Relaxed point defects in CuGaS2 (I-42d)

Each is one defect in a periodic cell, named by the atoms that it adds and removes. Nearby atoms may have rearranged, and its site needn't be the most stable one. Unless it was free, the lattice is the bulk crystal's, which may come from another functional.

One S vacancy (Cu12Ga12S23, charge -2), loosely relaxed in r2SCAN:
47
Lattice="2.6593 -7.9779 -5.2556 2.6593 7.9779 -5.2556 7.9779 -2.6593 5.2556" pbc="T T T"
Cu 5.354 -2.562 -7.943
Cu 5.62 2.291 -7.883
Ga 7.392 0.497 -7.832
S 3.986 -3.911 -6.708
S 6.646 -1.384 -6.472
S 4.003 1.28 -6.536
Ga 4.813 -5.738 -5.325
Cu 3.101 -7.466 -5.217
Cu 7.904 -2.814 -5.182
Ga 5.304 -0.104 -5.207
Cu 2.689 2.671 -5.249
S 6.454 -4.193 -4.017
S 12.064 -3.845 -4.033
S 6.651 1.306 -3.952
S 4.04 4.012 -3.965
S 3.952 -1.4 -3.912
S 9.305 -1.386 -3.941
Cu 7.929 -5.319 -2.67
Ga 5.34 -2.778 -2.673
Ga 10.667 -2.685 -2.63
Cu 2.661 0.01 -2.64
Cu 7.986 -0.026 -2.629
Ga 5.328 2.647 -2.628
S 4.02 1.335 -1.377
S 9.359 -9.272 -1.334
S 6.7 -6.666 -1.271
S 3.996 -4.025 -1.294
S 9.311 -4.021 -1.335
S 6.627 -1.376 -1.34
S 1.348 -1.289 -1.262
S 9.335 1.332 -1.334
S 6.677 4.019 -1.346
Ga 7.989 -7.988 0.001
Cu 10.625 -5.412 -0.007
Cu 5.386 -5.333 0.029
Ga 7.989 -2.665 -0.029
Ga 2.756 -2.589 0.037
Cu 5.274 -0.031 -0.016
Ga 8.044 2.731 -0.032
S 6.655 1.379 1.217
S 9.29 -1.314 1.291
S 9.414 -6.786 1.403
S 6.701 -3.978 1.352
S 3.858 -1.164 1.377
Ga 8.078 -5.33 2.647
Cu 5.273 -2.534 2.575
Ga 7.958 0.096 2.579

One S vacancy (Cu12Ga12S23, charge -1, atomic moments summing to 0.8 μB), loosely relaxed in r2SCAN:
47
Lattice="2.6593 -7.9779 -5.2556 2.6593 7.9779 -5.2556 7.9779 -2.6593 5.2556" pbc="T T T"
Ga 7.554 0.151 -8.012
Cu 5.337 -2.605 -7.922
S 3.951 -3.906 -6.668
S 4.099 1.332 -6.658
S 6.639 -1.399 -6.48
Cu 2.734 2.633 -5.3
Cu 7.954 -2.765 -5.195
Ga 5.311 -0.043 -5.242
Ga 4.84 -5.491 -5.148
Cu 3.168 -7.458 -4.883
S 6.503 -4.099 -3.995
S 12.056 -3.88 -4.008
S 3.949 -1.334 -3.931
S 9.303 -1.347 -3.945
S 6.614 1.331 -3.919
S 4.016 3.982 -3.946
Cu 3.12 -5.775 -2.984
Ga 5.327 -2.699 -2.664
Cu 7.913 -5.326 -2.648
Ga 10.672 -2.656 -2.648
Cu 2.647 0.018 -2.61
Cu 7.98 0 -2.626
Ga 5.269 2.632 -2.556
S 6.605 -6.701 -1.357
S 3.975 -4.063 -1.399
S 9.299 -3.978 -1.358
S 9.409 -9.3 -1.253
S 6.614 -1.333 -1.32
S 9.339 1.336 -1.324
S 3.894 1.37 -1.254
S 6.673 3.992 -1.319
S 1.337 -1.274 -1.223
Ga 7.957 -7.965 -0.038
Cu 5.331 -5.339 -0.011
Cu 10.587 -5.34 -0.014
Ga 2.715 -2.679 -0.009
Ga 7.977 -2.652 -0.026
Cu 5.247 -0.004 -0.004
Ga 8.033 2.694 -0.004
S 9.363 -6.731 1.347
S 6.672 -3.992 1.32
S 9.309 -1.313 1.275
S 6.647 1.356 1.266
S 3.906 -1.287 1.355
Ga 8.045 -5.305 2.65
Cu 5.341 -2.591 2.635
Ga 7.965 0.048 2.598

One Cu vacancy (Cu11Ga12S24, charge -1), relaxed in r2SCAN:
47
Lattice="2.6593 -7.9779 -5.2556 2.6593 7.9779 -5.2556 7.9779 -2.6593 5.2556" pbc="T T T"
Cu 5.295 -2.64 -7.914
S 3.999 -3.983 -6.574
S 6.651 -1.328 -6.581
S 3.983 1.324 -6.571
Cu 7.984 -2.653 -5.258
Ga 5.321 -0.004 -5.27
Ga 5.295 -5.339 -5.24
Cu 2.661 -2.665 -5.25
Cu 2.656 2.656 -5.249
S 3.99 -6.68 -3.979
S 6.643 -3.987 -3.952
S 11.969 -3.965 -3.973
S 3.997 -1.33 -3.938
S 9.31 -1.325 -3.941
S 6.64 1.328 -3.942
S 4 3.985 -3.943
Ga 5.306 -7.954 -2.659
Cu 2.685 -5.354 -2.658
Ga 10.657 -2.686 -2.659
Cu 7.977 -5.321 -2.633
Ga 5.318 -2.674 -2.624
Cu 2.635 -0.026 -2.602
Cu 7.976 -0.001 -2.626
Ga 5.318 2.661 -2.617
S 9.334 -9.309 -1.288
S 6.645 -6.651 -1.316
S 3.988 -4.005 -1.319
S 9.309 -3.986 -1.32
S 1.313 -1.331 -1.281
S 6.648 -1.339 -1.312
S 3.987 1.327 -1.317
S 9.306 1.33 -1.32
S 6.655 3.984 -1.312
Ga 7.994 -8 -0.035
Cu 5.325 -5.321 0.005
Ga 7.979 -2.67 0.007
Ga 2.649 -2.647 -0.03
Cu 5.313 -0.007 0.009
Ga 8.004 2.673 0.023
S 9.298 -6.659 1.311
S 6.657 -4.001 1.324
S 3.989 -1.345 1.319
S 9.295 -1.329 1.321
S 6.655 1.327 1.309
Ga 8.02 -5.311 2.655
Cu 5.345 -2.638 2.658
Ga 7.95 -0.008 2.66

One Ga vacancy (Cu12Ga11S24, charge -3), loosely relaxed in r2SCAN:
47
Lattice="2.6593 -7.9779 -5.2556 2.6593 7.9779 -5.2556 7.9779 -2.6593 5.2556" pbc="T T T"
Cu 5.313 0.002 -10.484
Cu 5.389 -2.624 -7.851
Ga 7.911 -0.107 -7.828
Cu 5.258 2.622 -7.848
S 3.989 -3.98 -6.574
S 6.596 -1.257 -6.532
S 4.03 1.278 -6.522
Ga 5.338 -5.322 -5.267
Cu 7.909 -2.618 -5.321
Cu 2.704 2.618 -5.305
Ga 5.32 5.272 -5.258
Cu 2.696 -2.616 -5.196
Ga 10.585 0.004 -5.245
Cu 7.952 2.604 -5.186
S 4.049 -1.289 -3.988
S 9.28 -1.342 -3.956
S 6.591 1.278 -3.989
S 4.013 -6.642 -3.944
S 6.629 -3.981 -3.941
S 11.946 -3.983 -3.921
S 3.996 3.975 -3.933
Ga 5.206 -2.607 -2.69
Cu 2.7 -0.069 -2.658
Cu 7.942 0.051 -2.667
Ga 5.43 2.599 -2.708
Cu 7.975 -5.305 -2.634
Ga 10.693 -2.536 -2.563
Ga 10.643 2.64 -2.62
S 9.301 -9.293 -1.313
S 6.647 -6.656 -1.342
S 4 -4.017 -1.308
S 9.32 -3.98 -1.33
S 6.654 -1.353 -1.329
S 1.326 -1.338 -1.301
S 3.997 1.348 -1.338
S 9.306 1.332 -1.302
S 6.642 4.002 -1.301
Ga 7.989 -2.662 -0.026
Cu 5.33 0.005 -0.031
Ga 7.99 2.695 -0.011
S 9.294 -6.651 1.295
S 6.669 -3.997 1.312
S 3.993 -1.333 1.279
S 9.308 -1.335 1.317
S 6.663 1.331 1.304
Cu 5.315 -2.663 2.62
Ga 7.998 0.002 2.626

One Ga vacancy (Cu12Ga11S24, charge -2, atomic moments summing to 0.9 μB), loosely relaxed in r2SCAN:
47
Lattice="2.6593 -7.9779 -5.2556 2.6593 7.9779 -5.2556 7.9779 -2.6593 5.2556" pbc="T T T"
Cu 5.316 0.003 -10.488
Cu 5.395 -2.636 -7.87
Cu 5.255 2.631 -7.864
Ga 7.918 -0.087 -7.834
S 3.991 -3.977 -6.57
S 6.599 -1.284 -6.549
S 4.033 1.304 -6.537
Ga 5.342 -5.319 -5.266
Cu 7.915 -2.621 -5.316
Ga 10.596 -0.001 -5.25
Cu 2.697 2.619 -5.305
Ga 5.324 5.283 -5.258
Cu 2.696 -2.616 -5.19
Cu 7.939 2.606 -5.194
S 4.053 -1.282 -4
S 6.591 1.283 -3.99
S 4.012 -6.639 -3.945
S 6.629 -3.974 -3.935
S 11.952 -3.984 -3.924
S 9.282 -1.338 -3.947
S 4.006 3.964 -3.936
Ga 5.206 -2.595 -2.686
Cu 2.701 -0.075 -2.664
Cu 7.936 0.054 -2.669
Ga 5.424 2.588 -2.683
Cu 7.971 -5.304 -2.635
Ga 10.689 -2.564 -2.56
Ga 10.646 2.65 -2.619
S 9.303 -9.3 -1.314
S 6.647 -6.654 -1.334
S 3.997 -4.012 -1.308
S 9.319 -3.988 -1.324
S 1.328 -1.333 -1.3
S 6.656 -1.349 -1.326
S 3.99 1.337 -1.334
S 9.304 1.328 -1.305
S 6.646 4.009 -1.301
Ga 7.986 -2.663 -0.019
Cu 5.326 -0.002 -0.029
Ga 7.981 2.689 0
S 9.296 -6.648 1.297
S 6.666 -4.001 1.308
S 3.99 -1.33 1.29
S 9.308 -1.337 1.322
S 6.657 1.327 1.307
Cu 5.318 -2.666 2.612
Ga 7.994 0.004 2.634

One interstitial S atom (Cu12Ga12S25, charge -2), loosely relaxed in r2SCAN:
49
Lattice="2.6593 -7.9779 -5.2556 2.6593 7.9779 -5.2556 7.9779 -2.6593 5.2556" pbc="T T T"
Cu 5.334 -0.04 -10.447
Cu 5.351 -2.685 -7.892
S 4.023 1.304 -6.686
S 3.973 -3.969 -6.585
S 6.674 -1.345 -6.584
Cu 2.947 2.958 -5.632
Cu 7.763 2.574 -5.368
Cu 8.049 -2.706 -5.293
Ga 5.307 -0.003 -5.31
Ga 5.268 -5.263 -5.249
Ga 5.473 5.26 -5.094
S 11.953 -4.073 -3.958
S 6.584 -3.891 -3.962
S 3.981 -1.311 -4.003
S 9.326 -1.309 -3.979
S 6.584 1.298 -3.959
S 3.974 -6.599 -3.916
S 4.089 3.951 -3.885
S 9.035 -6.493 -3.745
Cu 2.554 -5.188 -2.727
Ga 10.625 -2.706 -2.708
Cu 8.115 0.154 -2.68
Ga 5.313 -7.967 -2.647
Ga 5.293 -2.563 -2.635
Cu 7.771 -5.143 -2.521
Ga 5.374 2.648 -2.544
Cu 7.999 5.233 -2.516
Cu 2.935 -0.166 -2.35
S 9.554 1.671 -1.71
S 3.938 -3.947 -1.411
S 6.623 -1.161 -1.404
S 9.316 -9.295 -1.253
S 6.57 -6.645 -1.292
S 9.23 -3.863 -1.349
S 4.007 1.387 -1.223
S 6.743 3.845 -1.209
S 1.503 -1.404 -1.001
Cu 10.629 -5.22 -0.134
Ga 7.987 -7.909 0
Ga 7.857 -2.507 -0.021
Cu 5.328 0.036 0.086
Ga 8.12 2.231 0.084
S 8.932 0.027 0.606
S 6.308 -3.941 1.026
S 9.287 -6.473 1.206
S 4.076 -1.323 1.435
S 8.915 -2.552 1.931
Ga 8.081 -4.729 2.345
Ga 7.882 0.045 2.581

One interstitial S atom (Cu12Ga12S25, charge -1, atomic moments summing to 0.8 μB), loosely relaxed in r2SCAN:
49
Lattice="2.6593 -7.9779 -5.2556 2.6593 7.9779 -5.2556 7.9779 -2.6593 5.2556" pbc="T T T"
Cu 5.322 0.025 -10.445
Cu 5.315 -2.638 -7.888
S 4.021 1.356 -6.65
S 3.975 -4 -6.638
S 6.649 -1.295 -6.594
Cu 2.933 3.007 -5.535
Cu 7.833 2.585 -5.355
Ga 5.287 -5.282 -5.285
Cu 7.98 -2.609 -5.255
Ga 5.294 0.02 -5.294
Ga 5.496 5.257 -5.093
S 6.615 -3.942 -3.987
S 3.989 -1.364 -4.033
S 9.301 -1.258 -3.955
S 6.599 1.318 -3.956
S 3.976 -6.567 -3.925
S 11.943 -3.965 -3.93
S 4.071 3.997 -3.86
Cu 2.566 -5.182 -2.713
Ga 5.293 -2.629 -2.676
Ga 10.601 -2.622 -2.657
Ga 5.309 -7.931 -2.646
Cu 7.902 -5.221 -2.629
Cu 8.033 0.123 -2.609
Ga 5.346 2.639 -2.571
Cu 8.009 5.331 -2.561
Cu 2.96 -0.282 -2.334
S 9.396 1.633 -1.513
S 3.954 -3.969 -1.385
S 9.258 -3.906 -1.351
S 6.587 -1.266 -1.423
S 9.319 -9.249 -1.274
S 6.624 -6.611 -1.337
S 4.013 1.353 -1.259
S 6.643 4.012 -1.289
S 1.445 -1.426 -0.972
Cu 10.614 -5.307 -0.122
Ga 7.978 -7.893 -0.002
Ga 7.899 -2.579 -0.022
Cu 5.368 0.028 0.022
Ga 7.981 2.64 -0.003
S 9.023 -0.456 0.536
S 6.349 -3.958 1.105
S 9.242 -6.475 1.275
S 4.07 -1.266 1.394
S 6.557 1.456 1.359
S 8.954 -2.57 2.031
Ga 8.022 -4.823 2.472
Ga 7.983 -0.029 2.509

One interstitial Ga atom (Cu12Ga13S24, charge +3), loosely relaxed in r2SCAN:
49
Lattice="2.6593 -7.9779 -5.2556 2.6593 7.9779 -5.2556 7.9779 -2.6593 5.2556" pbc="T T T"
Cu 5.345 -2.647 -7.885
Ga 7.979 -0.015 -7.892
Cu 5.323 2.619 -7.853
S 4.077 -3.991 -6.555
S 6.638 -1.311 -6.581
S 3.954 1.379 -6.525
Cu 2.701 -2.715 -5.269
Ga 5.329 0.02 -5.284
Cu 7.982 2.6 -5.286
Cu 2.687 -7.949 -5.24
Ga 5.353 -5.378 -5.242
Cu 7.951 -2.589 -5.236
Ga 10.607 -0.004 -5.236
S 6.661 -3.987 -3.982
S 3.96 -1.314 -3.991
S 3.984 4.017 -3.959
S 4.005 -6.651 -3.932
S 12.021 -3.911 -3.88
S 9.287 -1.308 -3.902
S 6.641 1.332 -3.938
Ga 5.164 -2.786 -2.784
Ga 5.321 2.69 -2.66
Cu 7.881 -5.271 -2.581
Ga 10.651 -2.598 -2.606
Cu 2.752 -0.045 -2.562
Cu 7.953 0.02 -2.592
S 9.38 -4.084 -1.374
S 9.254 -9.362 -1.273
S 6.664 -6.675 -1.332
S 3.989 -4.023 -1.31
S 6.644 -1.498 -1.348
S 1.331 -1.293 -1.318
S 4.036 1.33 -1.337
S 9.291 1.513 -1.313
S 6.585 4.095 -1.344
Ga 7.941 -2.968 -0.062
Ga 7.973 -0.004 -0.115
Ga 2.675 -2.653 -0.024
Cu 5.345 -0.016 -0.009
Cu 10.573 0.045 0.023
Ga 7.988 2.989 -0.007
S 9.361 -6.696 1.291
S 6.602 -4.071 1.339
S 9.193 -1.387 1.319
S 3.996 -1.327 1.293
S 6.752 1.357 1.318
Ga 8.144 -5.265 2.51
Cu 5.314 -2.652 2.593
Ga 7.975 -0.018 2.891

One interstitial Ga atom (Cu12Ga13S24, charge +1), loosely relaxed in r2SCAN:
49
Lattice="2.6593 -7.9779 -5.2556 2.6593 7.9779 -5.2556 7.9779 -2.6593 5.2556" pbc="T T T"
Cu 4.803 -2.187 -7.367
S 4.073 1.325 -6.657
S 6.677 -1.309 -6.545
S 3.909 -4.034 -6.407
Cu 2.688 -7.921 -5.278
Cu 8.023 -2.669 -5.287
Ga 5.386 -5.328 -5.214
Cu 2.661 -2.543 -5.249
Ga 5.357 0.047 -5.233
S 4.301 3.797 -4.146
S 4.022 -6.644 -3.951
S 6.693 -3.952 -3.969
S 11.925 -3.828 -3.964
S 9.301 -1.294 -3.998
S 4.011 -1.274 -3.946
S 6.723 1.319 -3.944
Ga 2.002 4.078 -3.847
Cu 2.698 -5.268 -2.686
Ga 5.358 -2.627 -2.677
Cu 7.998 -0.039 -2.65
Ga 5.334 -7.974 -2.647
Cu 7.953 -5.3 -2.634
Ga 10.579 -2.563 -2.638
Cu 2.66 -0.004 -2.618
Ga 5.437 2.61 -2.584
S 4.05 -3.965 -1.391
S 9.301 -3.964 -1.361
S 9.321 1.348 -1.433
S 9.302 -9.309 -1.341
S 6.65 -6.637 -1.334
S 1.329 -1.323 -1.315
S 6.651 -1.306 -1.331
S 3.99 1.348 -1.347
S 6.703 3.984 -1.307
Cu 10.44 -0.308 -0.297
Ga 7.918 -2.707 -0.052
Ga 2.763 -2.608 -0.091
Ga 7.995 -7.952 -0.036
Cu 5.314 -5.314 -0.038
Cu 5.305 0.008 -0.03
Ga 7.982 2.629 0.024
S 9.33 -6.616 1.269
S 6.625 -3.998 1.293
S 9.263 -1.43 1.297
S 4.008 -1.32 1.306
S 6.567 1.344 1.305
Ga 8.015 -5.291 2.56
Cu 5.325 -2.657 2.607
Ga 7.924 0.004 2.587

One interstitial Ga atom (Cu12Ga13S24, charge +2, atomic moments summing to 0.8 μB), loosely relaxed in r2SCAN:
49
Lattice="2.6593 -7.9779 -5.2556 2.6593 7.9779 -5.2556 7.9779 -2.6593 5.2556" pbc="T T T"
Cu 4.76 -2.137 -7.312
S 4.038 1.339 -6.633
S 3.92 -4.092 -6.502
S 6.666 -1.291 -6.544
Cu 7.994 -2.65 -5.272
Cu 2.69 -2.588 -5.304
Ga 5.401 -5.361 -5.215
Ga 5.354 0.062 -5.224
S 4.264 3.84 -4.122
S 4.007 -6.641 -3.952
S 6.689 -3.972 -3.972
S 11.928 -3.885 -3.994
S 4.014 -1.298 -3.969
S 9.301 -1.298 -3.984
S 6.725 1.336 -3.943
Ga 2.014 4.167 -3.74
Ga 5.333 -7.969 -2.658
Cu 2.68 -5.276 -2.673
Ga 5.359 -2.638 -2.68
Cu 7.962 -5.324 -2.644
Ga 10.576 -2.573 -2.629
Cu 2.669 -0.018 -2.648
Cu 7.996 -0.019 -2.643
Ga 5.416 2.587 -2.579
S 4.045 -3.972 -1.389
S 9.307 -3.982 -1.368
S 9.327 1.356 -1.396
S 9.269 -9.356 -1.314
S 6.651 -6.64 -1.339
S 1.331 -1.317 -1.334
S 6.657 -1.312 -1.338
S 3.994 1.316 -1.348
S 6.654 4.019 -1.335
Ga 7.934 -2.701 -0.065
Ga 2.776 -2.582 -0.124
Cu 10.587 -0.134 -0.116
Ga 7.93 2.66 -0.059
Ga 7.982 -7.953 -0.031
Cu 5.322 -5.306 -0.039
Cu 0.044 0.028 -0.02
Cu 5.325 0.004 -0.021
S 9.345 -6.626 1.249
S 6.643 -3.995 1.284
S 9.279 -1.404 1.298
S 4.008 -1.32 1.3
S 6.618 1.337 1.292
Ga 8.028 -5.293 2.549
Cu 5.321 -2.674 2.582
Ga 7.857 -0.099 2.581

S in place of one Cu atom (Cu11Ga12S25, charge +1), loosely relaxed in r2SCAN:
48
Lattice="2.6593 -7.9779 -5.2556 2.6593 7.9779 -5.2556 7.9779 -2.6593 5.2556" pbc="T T T"
Cu 5.275 -2.669 -7.915
Cu 5.247 2.655 -7.859
Ga 7.985 -0.111 -7.832
S 3.964 -3.96 -6.57
S 6.61 -1.37 -6.587
S 3.959 1.298 -6.573
Ga 5.407 -5.205 -5.339
Cu 7.981 -2.643 -5.264
Ga 5.32 0 -5.272
Ga 10.507 0.048 -5.165
Cu 7.979 2.644 -5.209
Ga 5.366 5.181 -5.21
S 4.022 -1.368 -3.991
S 4.039 -6.522 -3.944
S 6.688 -3.974 -3.934
S 11.866 -4.035 -3.898
S 9.251 -1.338 -3.896
S 6.643 1.303 -3.932
S 3.969 3.947 -3.926
Cu 2.75 0.004 -2.725
Cu 7.967 -5.34 -2.618
Ga 5.327 -2.667 -2.633
Ga 10.593 -2.717 -2.613
Cu 7.948 -0.001 -2.572
Ga 5.328 2.638 -2.626
Ga 10.603 2.635 -2.58
Cu 7.955 5.339 -2.593
S 9.162 -9.156 -1.356
S 1.584 -1.492 -1.439
S 6.589 -6.644 -1.33
S 4.021 -4.064 -1.337
S 9.255 -4.013 -1.283
S 6.617 -1.348 -1.286
S 3.985 1.326 -1.325
S 9.289 1.321 -1.274
S 6.629 3.978 -1.309
S 0.468 0.494 -0.354
Cu 10.6 -5.332 0.011
Ga 7.953 -2.672 0.02
Cu 5.288 -0.008 -0.014
Cu 10.621 -0.032 0.009
Ga 7.942 2.658 0.033
S 9.263 -6.648 1.319
S 3.983 -1.352 1.301
S 9.284 -1.348 1.334
S 6.598 1.312 1.298
S 6.634 -3.988 1.369
Ga 7.987 0.051 2.591

S in place of one Ga atom (Cu12Ga11S25, charge +1), loosely relaxed in r2SCAN:
48
Lattice="2.6593 -7.9779 -5.2556 2.6593 7.9779 -5.2556 7.9779 -2.6593 5.2556" pbc="T T T"
Cu 5.313 0.001 -10.496
Cu 5.342 -2.681 -7.891
S 3.989 -3.996 -6.566
S 6.721 -1.441 -6.635
S 3.927 1.443 -6.628
Ga 5.316 -5.33 -5.256
Cu 7.998 -2.666 -5.264
S 5.292 -0.038 -5.347
Cu 2.666 -2.665 -5.232
Cu 7.967 2.653 -5.217
S 4 3.98 -3.957
S 3.988 -6.655 -3.936
S 6.644 -3.998 -3.943
S 11.969 -3.992 -3.933
S 3.91 -1.391 -3.88
S 9.299 -1.325 -3.942
S 6.707 1.377 -3.888
Ga 5.35 -7.971 -2.651
Cu 2.648 -5.307 -2.634
Cu 7.977 -5.32 -2.622
Ga 5.337 -2.679 -2.61
Ga 10.622 -2.667 -2.641
Cu 2.649 -0.019 -2.625
Cu 7.981 0.036 -2.635
Ga 5.305 2.664 -2.601
S 9.306 -9.318 -1.308
S 6.646 -6.648 -1.307
S 3.988 -3.999 -1.308
S 9.313 -3.99 -1.315
S 1.319 -1.323 -1.301
S 6.654 -1.325 -1.32
S 3.985 1.316 -1.312
S 9.3 1.341 -1.308
S 6.665 3.993 -1.318
Ga 7.977 -7.987 -0.012
Ga 2.668 -2.651 -0.009
Ga 7.982 -2.658 -0.011
Cu 5.328 -0.001 0
Cu 10.613 -0.002 -0.006
Ga 7.962 2.656 0.019
S 9.297 -6.648 1.308
S 6.657 -3.985 1.313
S 4.004 -1.336 1.304
S 9.294 -1.328 1.32
S 6.643 1.322 1.324
Ga 7.982 -5.312 2.631
Cu 5.331 -2.658 2.625
Ga 7.965 -0.005 2.641

Cu in place of one S atom (Cu13Ga12S23, charge +1), loosely relaxed in r2SCAN:
48
Lattice="2.6593 -7.9779 -5.2556 2.6593 7.9779 -5.2556 7.9779 -2.6593 5.2556" pbc="T T T"
Cu 5.358 -2.682 -7.831
Cu 5.073 2.893 -7.669
S 6.686 -1.319 -6.585
S 4.024 1.284 -6.584
S 4.025 -4.005 -6.549
Cu 7.989 -2.672 -5.269
Cu 2.691 -2.635 -5.311
Cu 2.71 2.655 -5.275
Ga 5.269 -5.414 -5.168
Ga 5.375 -0.026 -5.237
S 6.639 -3.989 -3.963
S 4.004 -1.328 -3.955
S 9.32 -1.331 -3.956
Cu 3.616 -6.639 -3.936
S 11.987 -4.033 -3.901
S 6.663 1.337 -3.93
S 4.015 3.982 -3.932
Ga 5.263 -7.881 -2.713
Cu 7.969 -5.311 -2.656
Ga 10.629 -2.666 -2.643
Ga 5.34 -2.647 -2.642
Cu 2.704 0.019 -2.64
Cu 7.995 0.002 -2.629
Ga 5.323 2.644 -2.599
S 9.344 -9.26 -1.317
S 6.645 -6.627 -1.338
S 4.018 -3.983 -1.304
S 9.312 -3.988 -1.337
S 1.385 -1.327 -1.322
S 6.663 -1.322 -1.323
S 3.993 1.32 -1.287
S 9.35 1.321 -1.333
S 6.679 3.989 -1.314
Cu 10.4 5.091 -0.22
Ga 7.946 -7.966 -0.028
Cu 5.342 -5.326 0.01
Ga 2.698 -2.652 0.044
Ga 7.995 -2.645 -0.02
Cu 5.331 -0.009 0.004
Ga 7.993 2.627 -0.023
S 9.325 -6.623 1.254
S 6.667 -3.973 1.306
S 4.003 -1.306 1.34
S 9.346 -1.331 1.292
S 6.67 1.328 1.311
Ga 7.993 -5.298 2.616
Cu 5.354 -2.642 2.633
Ga 8.045 0.028 2.596

Cu in place of one S atom (Cu13Ga12S23, charge -1), loosely relaxed in r2SCAN:
48
Lattice="2.6593 -7.9779 -5.2556 2.6593 7.9779 -5.2556 7.9779 -2.6593 5.2556" pbc="T T T"
Cu 5.459 -2.547 -7.955
Ga 7.668 0.052 -7.833
Cu 5.12 2.822 -7.633
S 3.983 -3.795 -6.772
S 4.032 1.244 -6.512
S 6.705 -1.501 -6.371
Ga 4.971 -5.355 -5.304
Cu 2.69 -2.65 -5.292
Ga 5.388 -0.106 -5.2
Cu 2.72 2.652 -5.249
Cu 8.068 -2.813 -5.118
S 6.587 -4.088 -3.953
S 12.024 -3.942 -3.991
S 4.051 4.002 -3.961
Cu 3.693 -6.667 -3.948
S 3.985 -1.356 -3.903
S 9.363 -1.348 -3.914
S 6.676 1.318 -3.93
Ga 5.373 -2.712 -2.661
Cu 7.954 -5.347 -2.62
Ga 10.676 -2.681 -2.622
Cu 8.006 -0.016 -2.616
Cu 2.711 0.064 -2.634
Ga 5.334 2.643 -2.607
S 9.316 -9.214 -1.395
S 6.661 -6.697 -1.296
S 4.036 -3.993 -1.282
S 9.302 -3.989 -1.34
S 1.402 -1.32 -1.335
S 6.637 -1.323 -1.314
S 9.37 1.32 -1.327
S 3.978 1.405 -1.317
S 6.714 3.993 -1.333
Ga 7.976 -7.966 -0.008
Cu 5.378 -5.356 0.012
Ga 2.747 -2.62 0.046
Ga 7.994 -2.639 -0.026
Cu 5.258 0.005 -0.027
Ga 8.018 2.657 -0.026
S 6.638 1.357 1.241
S 9.366 -6.656 1.301
S 6.693 -3.985 1.315
S 9.313 -1.308 1.298
S 3.964 -1.273 1.366
Ga 8.035 -5.311 2.62
Cu 5.339 -2.623 2.584
Ga 8.007 0.112 2.569
Cu 7.783 -2.787 4.937

Cu in place of one S atom (Cu13Ga12S23, charge -3), loosely relaxed in r2SCAN:
48
Lattice="2.6593 -7.9779 -5.2556 2.6593 7.9779 -5.2556 7.9779 -2.6593 5.2556" pbc="T T T"
Cu 5.416 -2.567 -7.907
Ga 7.384 0.567 -7.454
S 4.014 -3.894 -6.689
S 3.968 1.262 -6.456
S 6.623 -1.393 -6.363
Cu 13.063 -2.62 -5.262
Ga 5.122 -5.423 -5.222
Ga 10.779 -0.097 -5.189
Cu 7.999 -2.72 -5.127
Ga 5.227 -0.085 -5.134
Cu 4.829 -7.729 -4.571
S 6.662 1.319 -3.957
S 4.038 4.05 -3.988
S 6.619 -4.025 -3.891
S 11.913 -3.965 -3.896
S 9.344 -1.365 -3.87
S 3.906 -1.394 -3.841
Cu 3.361 -6.106 -3.671
Ga 5.384 2.73 -2.692
Cu 7.949 -5.323 -2.559
Ga 5.337 -2.692 -2.581
Cu 2.66 0.087 -2.578
Cu 8.07 0.085 -2.603
Ga 10.616 -2.684 -2.492
S 9.291 -9.314 -1.466
S 3.95 -4.001 -1.371
S 6.662 -1.266 -1.361
S 4.076 1.461 -1.42
S 9.37 1.457 -1.34
S 6.656 4.049 -1.307
S 6.763 -6.702 -1.159
S 9.271 -4.026 -1.195
S 1.356 -1.112 -1.118
Cu 5.316 -5.321 -0.057
Cu 5.286 0.044 -0.055
Ga 2.736 -2.608 -0.043
Ga 7.872 -2.628 0.024
Cu 10.615 0.053 -0.024
Ga 7.992 2.653 -0.037
Cu 10.575 -5.476 0.083
S 6.429 -3.811 1.247
S 9.755 -7.245 1.328
S 9.28 -1.3 1.292
S 3.852 -1.155 1.272
S 6.614 1.366 1.299
Ga 8.282 -5.202 2.318
Cu 5.136 -2.518 2.579
Ga 7.992 0.076 2.601

Cu in place of one S atom (Cu13Ga12S23, charge -2, atomic moments summing to 0.6 μB), loosely relaxed in r2SCAN:
48
Lattice="2.6593 -7.9779 -5.2556 2.6593 7.9779 -5.2556 7.9779 -2.6593 5.2556" pbc="T T T"
Cu 5.431 -2.55 -7.95
Ga 7.679 0.202 -7.814
Cu 5.121 2.804 -7.576
S 3.99 -3.844 -6.772
S 4.008 1.241 -6.467
S 6.714 -1.471 -6.409
Ga 4.974 -5.44 -5.253
Cu 2.713 -2.668 -5.303
Cu 2.688 2.675 -5.25
Ga 5.4 -0.112 -5.206
Cu 8.067 -2.787 -5.134
S 6.616 -4.071 -3.951
S 12.042 -3.923 -4.025
S 4.036 4.006 -3.969
Cu 3.591 -6.663 -3.92
S 4.003 -1.367 -3.905
S 9.384 -1.356 -3.916
S 6.688 1.313 -3.935
Ga 5.39 -2.723 -2.655
Cu 7.959 -5.341 -2.606
Ga 10.712 -2.686 -2.636
Cu 2.708 0.047 -2.645
Cu 8.03 -0.016 -2.619
Ga 5.331 2.644 -2.623
S 9.271 -9.267 -1.472
S 4.042 -3.983 -1.263
S 9.325 -3.987 -1.335
S 1.369 -1.295 -1.339
S 6.65 -1.323 -1.316
S 9.369 1.344 -1.343
S 3.99 1.39 -1.34
S 6.699 3.98 -1.341
S 6.721 -6.688 -1.235
Ga 8.053 -7.997 -0.001
Cu 5.386 -5.349 0.019
Ga 2.711 -2.599 0.027
Ga 8.002 -2.642 -0.027
Cu 5.246 -0.024 -0.039
Ga 7.997 2.644 0.011
S 9.426 -6.678 1.315
S 6.697 -3.978 1.307
S 9.308 -1.304 1.297
S 3.9 -1.249 1.348
S 6.588 1.32 1.256
Cu 5.264 -2.647 2.527
Ga 8.061 -5.315 2.598
Ga 7.974 0.093 2.574
Cu 7.837 -2.699 4.974
